Relaxed structures: P21/c Ba2Bi2O5(100) on Pmn21 Cu2HgSiS4(010)

1 cell of Ba2Bi2O5(100) on 1 of Cu2HgSiS4(010), with [001] along [001]; the film is strained by +2.9% and +0.5% in the plane and −0.4% along its normal. The learned potential PET-MAD placed the film on the substrate, for up to three pairs of terminations. DFT then relaxed up to 6 Å on each side of the interface, with the rest of the substrate held and the rest of the film rigid, and the same atoms of each slab alone.

The interface (12 Ba, 12 Bi, 16 Cu, 8 Hg, 30 O, 32 S and 8 Si atoms), relaxed in r2SCAN+rVV10:
118
Lattice="6.249 0 0 0 7.58 0 0 0 60.48" pbc="T T F"
S 5.364 5.898 7.048
S 5.369 1.705 7.056
S 2.037 0.006 7.687
Cu 3.298 1.817 7.82
Cu 3.294 5.772 7.814
Si 6.166 0.009 8.058
Hg 6.185 3.809 8.234
S 2.499 3.794 8.45
Hg 3.177 0.004 10.145
S 5.726 0.001 10.182
Si 3.098 3.795 10.508
S 5.227 3.791 10.666
Cu 0.001 1.874 11.365
Cu 0.004 5.706 11.362
S 2.275 2.069 11.475
S 2.279 5.523 11.474
S 5.402 1.689 13.5
S 5.402 5.891 13.5
Cu 3.132 1.909 13.596
Cu 3.132 5.671 13.596
S 2.106 0 14.327
Si 6.225 0 14.525
Hg 0.042 3.79 14.708
S 2.578 3.79 14.778
S 5.702 0 16.606
Hg 3.166 0 16.676
Si 3.1 3.79 16.859
S 5.23 3.79 17.057
Cu 0.008 1.881 17.788
Cu 0.008 5.699 17.788
S 2.277 2.101 17.884
S 2.277 5.479 17.884
S 5.402 1.689 19.919
S 5.402 5.891 19.919
Cu 3.132 1.909 20.016
Cu 3.132 5.671 20.016
S 2.106 0 20.747
Si 6.225 0 20.944
Hg 0.042 3.79 21.128
S 2.578 3.79 21.198
S 5.702 0 23.026
Hg 3.166 0 23.095
Si 3.1 3.79 23.279
S 5.23 3.79 23.476
Cu 0.008 1.881 24.207
Cu 0.008 5.699 24.207
S 2.277 2.101 24.304
S 2.277 5.479 24.304
S 5.424 1.752 26.332
S 5.337 5.912 26.359
Cu 3.141 1.932 26.477
Cu 3.073 5.427 26.48
S 2.103 7.454 27.045
Si 6.238 0.049 27.298
Hg 0.362 3.954 27.318
S 2.689 3.663 27.823
Hg 3.172 0.879 29.092
S 5.701 0.151 29.409
Cu 0.246 5.72 29.984
Cu 0.428 1.989 30.263
S 5.407 3.838 30.264
S 2.422 5.824 30.45
Si 3.444 4.044 31.067
S 2.448 2.079 31.198
O 3.6 4.34 32.669
Bi 4.179 6.742 33.131
Bi 1.103 4.838 33.193
O 2.419 6.244 34.295
O 5.658 5.729 34.396
O 4.463 0.769 34.51
O 1.325 3.357 34.642
Ba 0.891 0.817 34.855
Ba 4.07 3.264 34.915
Ba 4.033 7.19 36.802
Ba 0.891 4.566 36.868
O 3.708 4.639 37.18
O 0.6 7.135 37.153
O 2.484 1.896 37.262
O 5.604 2.256 37.256
Bi 0.528 1.085 38.536
Bi 3.657 3.078 38.533
O 4.909 0.19 39.44
O 1.792 3.97 39.447
Bi 6.173 4.875 40.352
Bi 3.049 6.869 40.351
O 2.954 0.858 41.691
O 6.066 3.305 41.69
O 4.243 5.741 41.662
O 1.113 6.003 41.666
Ba 5.801 0.755 42.081
Ba 2.684 3.408 42.076
Ba 5.758 4.543 43.993
Ba 2.631 7.199 43.988
O 1.073 1.948 44.406
O 4.199 2.211 44.398
O 2.36 4.648 44.377
O 5.492 7.093 44.382
Bi 5.386 1.085 45.718
Bi 2.266 3.078 45.715
O 3.518 0.19 46.622
O 0.401 3.97 46.629
Bi 4.782 4.875 47.535
Bi 1.659 6.869 47.533
O 2.832 5.662 48.79
O 1.629 0.816 48.926
O 4.671 3.295 48.863
O 5.93 6.017 48.859
Ba 4.401 0.758 49.3
Ba 1.268 3.365 49.264
Ba 4.431 4.58 51.104
Ba 1.155 7.043 51.225
O 5.976 1.87 51.504
O 0.832 4.532 51.584
O 3.954 7.104 51.584
O 2.928 2.516 51.768
Bi 1.023 2.791 52.847
Bi 3.898 1.013 53.003
O 1.886 0.662 53.4

The strained slab of P21/c Ba2Bi2O5(100) alone (12 Ba, 12 Bi and 30 O atoms), relaxed in r2SCAN+rVV10:
54
Lattice="6.249 0 0 0 7.58 0 0 0 34.56" pbc="T T F"
O 3.474 4.449 6.923
Bi 1.454 4.789 7.33
Bi 4.329 6.557 7.482
O 2.422 6.295 8.558
O 1.399 3.295 8.741
O 4.535 0.723 8.751
O 5.629 5.629 8.819
Ba 4.179 3.236 9.105
Ba 0.918 0.784 9.223
Ba 0.923 4.533 11.028
Ba 4.066 7.141 11.053
O 3.698 4.585 11.392
O 2.494 1.859 11.514
O 5.64 2.212 11.46
O 0.634 7.07 11.455
Bi 0.538 1.067 12.781
Bi 3.667 3.059 12.778
O 4.919 0.171 13.685
O 1.802 3.952 13.692
Bi 6.184 4.856 14.598
Bi 3.06 6.851 14.596
O 2.965 0.84 15.936
O 6.077 3.287 15.935
O 4.254 5.723 15.906
O 1.124 5.984 15.911
Ba 5.812 0.737 16.326
Ba 2.694 3.39 16.321
Ba 5.768 4.525 18.238
Ba 2.642 7.18 18.233
O 4.21 2.192 18.643
O 2.371 4.63 18.622
O 5.502 7.075 18.627
O 1.083 1.93 18.651
Bi 5.396 1.067 19.963
Bi 2.276 3.059 19.96
O 3.529 0.171 20.867
O 0.411 3.952 20.874
Bi 4.793 4.856 21.78
Bi 1.669 6.851 21.778
O 2.842 5.643 23.035
O 4.682 3.276 23.108
O 5.941 5.999 23.104
O 1.639 0.797 23.171
Ba 4.412 0.74 23.545
Ba 1.279 3.347 23.509
Ba 4.441 4.562 25.349
Ba 1.166 7.025 25.47
O 5.987 1.852 25.75
O 0.842 4.513 25.829
O 3.964 7.086 25.829
O 2.939 2.498 26.013
Bi 1.033 2.772 27.092
Bi 3.909 0.994 27.248
O 1.897 0.644 27.645
